Relaxed point defects in PbSe (Cmcm)

Each is one defect in a periodic cell, named by the atoms that it adds and removes. Nearby atoms may have rearranged, and its site needn't be the most stable one. Unless it was free, the lattice is the bulk crystal's, which may come from another functional.

One interstitial Tl atom (Pb24Se24Tl, charge +3), loosely relaxed in r2SCAN+rVV10:
49
Lattice="0 -11.9976 0 -6.414 -5.9988 8.8628 -6.414 -5.9988 -8.8628" pbc="T T T"
Pb -6.289 -16.434 -7.696
Se -6.291 -13.611 -7.578
Se -8.534 -16.302 -5.568
Se -6.494 -10.311 -5.648
Se -4.231 -4.468 -5.573
Pb -8.583 -13.473 -5.482
Pb -6.403 -7.507 -5.521
Pb -4.992 -11.281 -3.566
Pb -6.438 -16.496 -3.367
Pb -8.61 -10.326 -3.351
Se -8.558 -19.534 -3.277
Se -6.486 -13.648 -3.268
Se -4.321 -7.322 -3.318
Tl -2.616 -9.271 -3.222
Se -8.53 -16.31 -1.156
Se -6.378 -10.353 -1.218
Pb -10.687 -19.521 -1.107
Pb -8.57 -13.486 -1.102
Se -10.633 -10.349 -1.107
Pb -6.324 -7.548 -1.143
Se -4.279 -4.326 -1.134
Pb -4.177 -13.551 -1.048
Se -2.031 -10.418 -0.969
Pb -1.924 -7.394 -0.621
Pb -10.707 -16.463 1.046
Pb -6.359 -16.495 1.013
Pb -8.44 -10.417 1.048
Pb -2.216 -4.361 1.03
Se -8.514 -19.632 1.107
Se -6.36 -13.669 1.083
Se -10.727 -13.647 1.118
Pb -4.258 -10.468 1.112
Se -2.164 -13.56 1.171
Se -4.28 -7.645 1.157
Pb -8.486 -13.452 2.951
Pb -10.397 -19.691 3.279
Se -8.558 -16.39 3.27
Se -6.396 -10.428 3.305
Se -4.269 -4.327 3.264
Pb -4.309 -13.502 3.36
Pb -6.375 -7.621 3.378
Pb -6.01 -16.687 5.524
Pb -8.493 -10.623 5.541
Pb -4.197 -10.458 5.523
Se -8.517 -19.749 5.585
Se -6.516 -13.817 5.6
Se -4.27 -7.623 5.587
Se -6.416 -10.436 7.738
Pb -6.442 -7.608 7.764

One interstitial Tl atom (Pb24Se24Tl, charge +1), loosely relaxed in r2SCAN+rVV10:
49
Lattice="0 -11.9976 0 -6.414 -5.9988 8.8628 -6.414 -5.9988 -8.8628" pbc="T T T"
Pb -6.516 -16.591 -8.097
Se -6.51 -13.712 -8.116
Se -8.391 -16.16 -5.587
Se -6.425 -10.327 -5.571
Se -4.181 -4.717 -5.592
Pb -5.671 -14.387 -5.528
Pb -6.368 -7.414 -5.463
Se -8.509 -19.558 -3.296
Pb -8.502 -10.372 -3.307
Se -4.305 -7.686 -3.347
Pb -4.488 -10.455 -3.233
Pb -6.473 -16.404 -2.966
Se -6.486 -13.507 -2.901
Se -2.182 -10.348 -1.254
Se -10.632 -10.357 -1.165
Pb -2.185 -7.504 -1.245
Pb -10.671 -19.513 -1.095
Se -6.384 -10.257 -1.088
Pb -6.462 -7.472 -1.07
Se -4.2 -4.305 -1.12
Se -8.583 -16.383 -1.048
Pb -4.204 -13.474 -1
Pb -8.571 -13.525 -0.92
Se -8.466 -19.693 1.124
Pb -10.758 -16.385 1.114
Pb -8.585 -10.472 1.116
Pb -4.173 -10.436 1.138
Se -4.247 -7.622 1.126
Pb -2.038 -4.401 1.085
Pb -6.351 -16.468 1.153
Se -6.361 -13.652 1.168
Se -10.71 -13.626 1.223
Se -2.048 -13.592 1.155
Se -8.389 -16.206 3.261
Pb -4.25 -13.548 3.342
Se -6.342 -10.418 3.286
Pb -2.433 -7.32 3.335
Se -4.207 -4.372 3.287
Pb -8.553 -13.393 3.369
Pb -6.315 -7.638 3.352
Tl -9.772 -18.592 3.452
Pb -6.365 -16.466 5.491
Se -6.339 -13.656 5.543
Pb -8.555 -10.45 5.516
Pb -4.184 -10.515 5.492
Se -4.207 -7.688 5.576
Se -8.409 -19.678 5.689
Se -6.309 -10.398 7.706
Pb -6.337 -7.585 7.782

One interstitial Tl atom (Pb24Se24Tl, charge +2, atomic moments summing to 0.7 μB), loosely relaxed in r2SCAN+rVV10:
49
Lattice="0 -11.9976 0 -6.414 -5.9988 8.8628 -6.414 -5.9988 -8.8628" pbc="T T T"
Pb -6.547 -16.584 -8.101
Se -6.538 -13.65 -8.026
Se -8.35 -16.123 -5.571
Pb -5.609 -14.4 -5.553
Se -6.425 -10.309 -5.562
Se -4.194 -4.703 -5.594
Pb -6.405 -7.431 -5.495
Se -8.518 -19.537 -3.28
Pb -4.487 -10.397 -3.259
Pb -8.535 -10.344 -3.304
Se -4.287 -7.617 -3.326
Pb -6.49 -16.489 -2.997
Se -6.475 -13.567 -3.034
Se -2.181 -10.39 -1.251
Pb -2.214 -7.567 -1.227
Pb -10.658 -19.501 -1.079
Se -8.575 -16.366 -1.052
Se -10.644 -10.335 -1.145
Se -6.368 -10.302 -1.092
Se -4.2 -4.327 -1.139
Pb -4.195 -13.497 -1.029
Pb -6.464 -7.52 -1.035
Pb -8.588 -13.534 -0.95
Pb -6.332 -16.474 1.129
Pb -10.759 -16.407 1.102
Se -2.067 -13.571 1.15
Pb -8.568 -10.455 1.104
Pb -4.178 -10.428 1.146
Se -4.247 -7.609 1.134
Pb -2.067 -4.396 1.079
Se -8.472 -19.672 1.15
Se -6.362 -13.653 1.155
Se -10.683 -13.638 1.2
Se -8.376 -16.221 3.252
Pb -4.278 -13.534 3.335
Se -6.343 -10.429 3.279
Se -4.211 -4.359 3.293
Pb -8.518 -13.408 3.377
Pb -6.302 -7.645 3.359
Pb -2.443 -7.291 3.36
Tl -9.748 -18.576 3.497
Pb -6.352 -16.471 5.488
Pb -8.524 -10.464 5.531
Pb -4.194 -10.504 5.498
Se -6.358 -13.652 5.57
Se -4.217 -7.68 5.597
Se -8.402 -19.685 5.689
Se -6.318 -10.402 7.703
Pb -6.33 -7.584 7.794

One interstitial Tl atom (Pb24Se24Tl, charge +3), relaxed in HSE06:
49
Lattice="0 -11.9976 0 -6.414 -5.9988 8.8628 -6.414 -5.9988 -8.8628" pbc="T T T"
Pb -6.281 -16.427 -7.682
Se -6.294 -13.623 -7.584
Se -6.503 -10.313 -5.656
Se -8.533 -16.305 -5.563
Se -4.235 -4.459 -5.577
Pb -8.578 -13.493 -5.481
Pb -6.397 -7.517 -5.517
Pb -5.007 -11.285 -3.552
Pb -6.431 -16.481 -3.369
Se -8.556 -19.536 -3.275
Se -6.487 -13.657 -3.253
Pb -8.611 -10.317 -3.345
Se -4.309 -7.321 -3.311
Tl -2.598 -9.257 -3.237
Se -8.528 -16.312 -1.165
Se -6.399 -10.353 -1.204
Pb -6.318 -7.559 -1.154
Pb -10.685 -19.535 -1.113
Pb -8.579 -13.504 -1.102
Se -10.622 -10.344 -1.102
Se -4.274 -4.338 -1.136
Pb -4.167 -13.574 -1.049
Se -2.043 -10.408 -0.974
Pb -1.924 -7.398 -0.622
Pb -6.348 -16.476 1.007
Pb -10.711 -16.447 1.038
Pb -2.213 -4.357 1.035
Se -8.51 -19.644 1.106
Se -10.739 -13.651 1.119
Se -6.352 -13.67 1.08
Pb -4.26 -10.453 1.128
Pb -8.446 -10.414 1.063
Se -2.16 -13.569 1.172
Se -4.285 -7.65 1.166
Pb -8.485 -13.447 2.944
Pb -10.4 -19.695 3.268
Se -8.557 -16.364 3.273
Se -6.396 -10.423 3.299
Se -4.26 -4.325 3.26
Pb -4.307 -13.515 3.359
Pb -6.382 -7.63 3.379
Pb -6.008 -16.674 5.53
Pb -8.491 -10.596 5.533
Pb -4.203 -10.443 5.525
Se -8.528 -19.75 5.583
Se -6.505 -13.822 5.6
Se -4.276 -7.626 5.587
Se -6.421 -10.432 7.735
Pb -6.452 -7.618 7.751

One interstitial Tl atom (Pb24Se24Tl, charge +2, atomic moments summing to 0.7 μB), relaxed in HSE06:
49
Lattice="0 -11.9976 0 -6.414 -5.9988 8.8628 -6.414 -5.9988 -8.8628" pbc="T T T"
Pb -6.56 -16.574 -8.097
Se -6.534 -13.669 -8.009
Se -8.364 -16.119 -5.576
Se -6.421 -10.301 -5.566
Se -4.208 -4.713 -5.593
Pb -5.574 -14.385 -5.544
Pb -6.409 -7.449 -5.5
Se -8.515 -19.544 -3.278
Pb -4.499 -10.381 -3.252
Pb -8.533 -10.341 -3.315
Se -4.281 -7.614 -3.329
Pb -6.498 -16.486 -3.002
Se -6.478 -13.59 -3.045
Se -2.179 -10.38 -1.248
Pb -2.213 -7.577 -1.234
Pb -10.665 -19.511 -1.097
Se -8.578 -16.359 -1.057
Se -10.636 -10.325 -1.141
Se -6.38 -10.297 -1.091
Se -4.192 -4.327 -1.147
Pb -4.209 -13.516 -1.025
Pb -6.467 -7.526 -1.05
Pb -8.586 -13.546 -0.944
Se -8.456 -19.674 1.139
Pb -6.317 -16.46 1.116
Pb -10.774 -16.388 1.093
Pb -8.575 -10.45 1.128
Se -4.255 -7.617 1.131
Pb -2.065 -4.386 1.09
Se -6.369 -13.655 1.176
Se -10.677 -13.635 1.205
Se -2.069 -13.575 1.152
Pb -4.18 -10.424 1.153
Se -8.369 -16.209 3.237
Pb -4.274 -13.546 3.339
Se -6.339 -10.431 3.28
Se -4.213 -4.357 3.29
Pb -8.532 -13.408 3.372
Pb -6.292 -7.658 3.356
Pb -2.434 -7.317 3.356
Tl -9.731 -18.578 3.504
Pb -6.343 -16.454 5.497
Pb -8.531 -10.459 5.522
Pb -4.192 -10.489 5.499
Se -6.365 -13.651 5.561
Se -4.222 -7.679 5.602
Se -8.394 -19.694 5.706
Se -6.324 -10.389 7.701
Pb -6.331 -7.588 7.806

One interstitial Tl atom (Pb24Se24Tl, charge +1), relaxed in HSE06:
49
Lattice="0 -11.9976 0 -6.414 -5.9988 8.8628 -6.414 -5.9988 -8.8628" pbc="T T T"
Pb -6.53 -16.584 -8.096
Se -6.51 -13.736 -8.115
Se -8.403 -16.156 -5.596
Se -6.425 -10.324 -5.575
Se -4.188 -4.717 -5.6
Pb -5.656 -14.376 -5.519
Pb -6.368 -7.435 -5.473
Se -4.305 -7.687 -3.353
Se -8.501 -19.566 -3.295
Pb -8.501 -10.366 -3.316
Pb -4.497 -10.441 -3.231
Pb -6.48 -16.401 -2.962
Se -6.482 -13.523 -2.896
Se -2.179 -10.344 -1.254
Pb -2.18 -7.524 -1.252
Se -10.626 -10.346 -1.162
Pb -10.679 -19.522 -1.11
Se -6.391 -10.258 -1.091
Pb -6.466 -7.486 -1.078
Se -4.19 -4.312 -1.13
Se -8.587 -16.375 -1.046
Pb -4.214 -13.492 -0.996
Pb -8.565 -13.535 -0.92
Se -8.451 -19.696 1.116
Pb -6.336 -16.453 1.143
Pb -10.773 -16.368 1.106
Pb -8.589 -10.464 1.137
Pb -4.177 -10.427 1.144
Se -4.248 -7.624 1.129
Pb -2.037 -4.391 1.096
Se -10.706 -13.623 1.225
Se -6.367 -13.65 1.187
Se -2.047 -13.598 1.158
Se -8.382 -16.191 3.248
Pb -4.243 -13.56 3.342
Se -6.337 -10.418 3.287
Pb -2.434 -7.343 3.34
Se -4.205 -4.368 3.287
Pb -8.576 -13.392 3.363
Pb -6.301 -7.65 3.352
Tl -9.753 -18.592 3.459
Pb -6.357 -16.449 5.496
Se -6.345 -13.654 5.535
Pb -4.186 -10.499 5.498
Pb -8.563 -10.443 5.505
Se -4.212 -7.687 5.583
Se -8.399 -19.686 5.705
Se -6.313 -10.383 7.704
Pb -6.342 -7.586 7.795
